Relaxed structures: P63/mmc Zr(0001) on R-3m SrSn2As2(0001)

7 cells of Zr(0001) on 4 of SrSn2As2(0001), with [1-540] along [1-210]; the film is strained by −1.2% and −1.2% in the plane and +0.8% along its normal. The learned potential PET-MAD placed the film on the substrate, for up to three pairs of terminations. DFT then relaxed up to 6 Å on each side of the interface, with the rest of the substrate held and the rest of the film rigid, and the same atoms of each slab alone.

The strained slab of P63/mmc Zr(0001) alone (Zr35), relaxed in r2SCAN+rVV10:
35
Lattice="8.4595 0 0 -4.2298 7.3261 0 0 0 24" pbc="T T F"
Zr 7.825 0.583 6.914
Zr 2.387 1.629 6.914
Zr 5.408 2.676 6.914
Zr -0.03 3.723 6.914
Zr 2.991 4.769 6.914
Zr -2.447 5.816 6.914
Zr 0.574 6.862 6.914
Zr 6.1 0.965 9.341
Zr 0.662 2.011 9.341
Zr 3.683 3.058 9.341
Zr -1.755 4.104 9.341
Zr 1.266 5.151 9.341
Zr 4.287 6.197 9.341
Zr -1.151 7.244 9.341
Zr 7.905 0.594 11.997
Zr 2.467 1.64 11.997
Zr 5.488 2.687 11.997
Zr 0.05 3.733 11.997
Zr 3.071 4.78 11.997
Zr -2.367 5.827 11.997
Zr 0.654 6.873 11.997
Zr 6.09 0.942 14.615
Zr 0.652 1.989 14.615
Zr 3.673 3.035 14.615
Zr -1.765 4.082 14.615
Zr 1.256 5.128 14.615
Zr 4.277 6.175 14.615
Zr -1.161 7.221 14.615
Zr 7.9 0.587 17.061
Zr 2.461 1.633 17.061
Zr 5.483 2.68 17.061
Zr 0.044 3.727 17.061
Zr 3.066 4.773 17.061
Zr -2.373 5.82 17.061
Zr 0.649 6.866 17.061
